Relaxed structures: R-3m Bi3Se4(0001) on F-43m AlSb(111)B

4 cells of Bi3Se4(0001) on 4 of AlSb(111)B, with [11-20] along [10-1]; the film is strained by +0.8% and +0.8% in the plane and −1.2% along its normal. The learned potential PET-MAD placed the film on the substrate, for up to three pairs of terminations. DFT then relaxed up to 6 Å on each side of the interface, with the rest of the substrate held and the rest of the film rigid, and the same atoms of each slab alone.

The interface (28 Al, 12 Bi, 28 Sb and 16 Se atoms), relaxed in r2SCAN+rVV10:
84
Lattice="8.7189 0 0 4.3594 7.5508 0 0 0 48" pbc="T T F"
Sb 4.366 0.295 6.631
Sb 2.45 3.615 6.63
Sb 6.287 3.62 6.632
Al 8.725 2.696 6.674
Al 6.704 6.192 6.671
Al 10.739 6.187 6.678
Sb 4.363 7.543 6.764
Al 4.37 0.004 9.318
Al 2.187 3.78 9.316
Al 6.548 3.781 9.316
Al 0.009 0.005 9.472
Sb 2.207 1.273 10.281
Sb 6.532 1.274 10.28
Sb 4.367 5.019 10.28
Sb 8.728 5.04 10.258
Al 2.18 1.258 12.935
Al 6.539 1.258 12.935
Al 4.359 5.034 12.935
Al 8.719 5.034 12.935
Sb 4.359 2.517 13.825
Sb 8.719 2.517 13.825
Sb 6.539 6.292 13.825
Sb 10.899 6.292 13.825
Al 4.359 2.517 16.495
Al 8.719 2.517 16.495
Al 6.539 6.292 16.495
Al 10.899 6.292 16.495
Sb 0 0 17.384
Sb 4.359 0 17.384
Sb 2.18 3.775 17.384
Sb 6.539 3.775 17.384
Al 0 0 20.054
Al 4.359 0 20.054
Al 2.18 3.775 20.054
Al 6.539 3.775 20.054
Sb 2.18 1.258 20.944
Sb 6.539 1.258 20.944
Sb 4.359 5.034 20.944
Sb 8.719 5.034 20.944
Al 2.18 1.258 23.613
Al 6.539 1.258 23.613
Al 4.359 5.034 23.613
Al 8.719 5.034 23.613
Sb 4.358 2.517 24.307
Sb 6.541 6.283 24.513
Sb 8.72 2.522 24.589
Sb 10.896 6.295 24.558
Al 4.334 2.53 26.885
Al 6.346 6.179 27.192
Al 8.726 2.356 27.307
Al 11.062 6.24 27.271
Sb 8.675 7.492 27.712
Sb 2.247 3.705 28.141
Sb 6.452 3.654 28.117
Sb 4.399 7.493 28.386
Al 4.348 3.182 29.789
Se 4.195 0.791 30.204
Bi 1.402 0.71 31.403
Se 8.677 4.676 31.698
Se 4.399 4.44 31.781
Se 7.237 0.848 31.874
Bi 2.105 3.346 33.035
Bi 6.731 3.11 33.082
Bi 8.288 7.079 33.068
Se 4.387 2.14 35.088
Se 6.654 5.943 35.106
Se 8.791 2.195 35.157
Se 10.924 5.925 35.207
Bi 2.184 0.859 36.696
Bi 6.543 0.859 36.696
Bi 4.363 4.634 36.696
Bi 8.723 4.634 36.696
Se 2.183 3.375 38.307
Se 6.542 3.375 38.307
Se 4.362 7.15 38.307
Se 8.722 7.15 38.307
Bi 4.364 2.117 40.274
Bi 8.723 2.117 40.274
Bi 6.544 5.893 40.274
Bi 10.903 5.893 40.274
Se 2.182 0.857 41.644
Se 6.541 0.857 41.644
Se 4.362 4.633 41.644
Se 8.721 4.633 41.644

The strained slab of R-3m Bi3Se4(0001) alone (12 Bi and 16 Se atoms), relaxed in r2SCAN+rVV10:
28
Lattice="8.7189 0 0 4.3594 7.5508 0 0 0 23.04" pbc="T T F"
Se 2.282 0.876 6.622
Se 6.641 0.876 6.622
Se 4.462 4.651 6.622
Se 8.821 4.651 6.622
Bi 2.194 3.342 7.99
Bi 6.553 3.342 7.99
Bi 4.373 7.117 7.99
Bi 8.733 7.117 7.99
Se 4.462 2.134 9.925
Se 8.821 2.134 9.925
Se 6.642 5.91 9.925
Se 11.001 5.91 9.925
Bi 2.215 0.837 11.518
Bi 6.574 0.837 11.518
Bi 4.395 4.612 11.518
Bi 8.754 4.612 11.518
Se 2.214 3.353 13.13
Se 6.573 3.353 13.13
Se 4.394 7.128 13.13
Se 8.753 7.128 13.13
Bi 4.395 2.096 15.096
Bi 8.755 2.096 15.096
Bi 6.575 5.871 15.096
Bi 10.934 5.871 15.096
Se 2.213 0.836 16.466
Se 6.573 0.836 16.466
Se 4.393 4.611 16.466
Se 8.752 4.611 16.466

The interface (28 Al, 12 Bi, 28 Sb and 16 Se atoms), relaxed in r2SCAN+rVV10:
84
Lattice="8.7189 0 0 4.3594 7.5508 0 0 0 50.4" pbc="T T F"
Sb 10.893 6.286 6.789
Al 10.906 4.044 8.484
Al 8.959 7.416 8.485
Al 12.836 7.406 8.475
Sb 2.177 1.254 9.009
Al 6.551 3.777 9.416
Sb 6.549 1.226 9.705
Sb 4.338 5.048 9.707
Sb 8.759 5.053 9.709
Al 2.179 1.258 11.974
Al 6.539 1.267 12.342
Al 4.367 5.029 12.344
Al 8.71 5.029 12.346
Sb 4.359 2.517 13.124
Sb 8.719 2.517 13.124
Sb 6.539 6.292 13.124
Sb 10.899 6.292 13.124
Al 4.359 2.517 15.794
Al 8.719 2.517 15.794
Al 6.539 6.292 15.794
Al 10.899 6.292 15.794
Sb 0 0 16.684
Sb 4.359 0 16.684
Sb 2.18 3.775 16.684
Sb 6.539 3.775 16.684
Al 0 0 19.353
Al 4.359 0 19.353
Al 2.18 3.775 19.353
Al 6.539 3.775 19.353
Sb 2.18 1.258 20.243
Sb 6.539 1.258 20.243
Sb 4.359 5.034 20.243
Sb 8.719 5.034 20.243
Al 2.18 1.258 22.913
Al 6.539 1.258 22.913
Al 4.359 5.034 22.913
Al 8.719 5.034 22.913
Sb 4.359 2.517 23.803
Sb 8.719 2.517 23.803
Sb 6.539 6.292 23.803
Sb 10.899 6.292 23.803
Al 4.367 2.526 26.471
Al 8.702 2.527 26.471
Al 6.536 6.279 26.471
Al 10.903 6.299 26.469
Sb 4.34 0.012 27.35
Sb 6.534 3.778 27.339
Sb 0.022 0.017 27.366
Sb 2.176 3.76 27.351
Al 10.876 4.512 29.896
Al 9.339 7.177 29.896
Al 12.391 7.164 29.898
Al 6.524 3.776 29.987
Sb 6.508 1.353 31.153
Sb 4.417 4.973 31.152
Sb 8.619 4.986 31.159
Se 4.292 2.49 33.734
Se 10.863 6.284 33.749
Se 8.723 2.477 33.755
Se 6.496 6.334 33.754
Bi 4.387 0.035 35.129
Bi 8.727 0.017 35.14
Bi 2.213 3.801 35.129
Bi 6.591 3.818 35.071
Se 2.155 1.256 37.104
Se 6.515 1.279 37.095
Se 4.355 5.021 37.095
Se 8.66 5.012 37.073
Bi 4.385 2.544 38.669
Bi 8.745 2.544 38.669
Bi 6.565 6.319 38.669
Bi 10.924 6.319 38.669
Se 0.025 0.027 40.28
Se 4.384 0.027 40.28
Se 2.204 3.803 40.28
Se 6.564 3.803 40.28
Bi 2.206 1.285 42.247
Bi 6.565 1.285 42.247
Bi 4.386 5.06 42.247
Bi 8.745 5.06 42.247
Se 4.383 2.545 43.617
Se 8.743 2.545 43.617
Se 6.563 6.32 43.617
Se 10.922 6.32 43.617
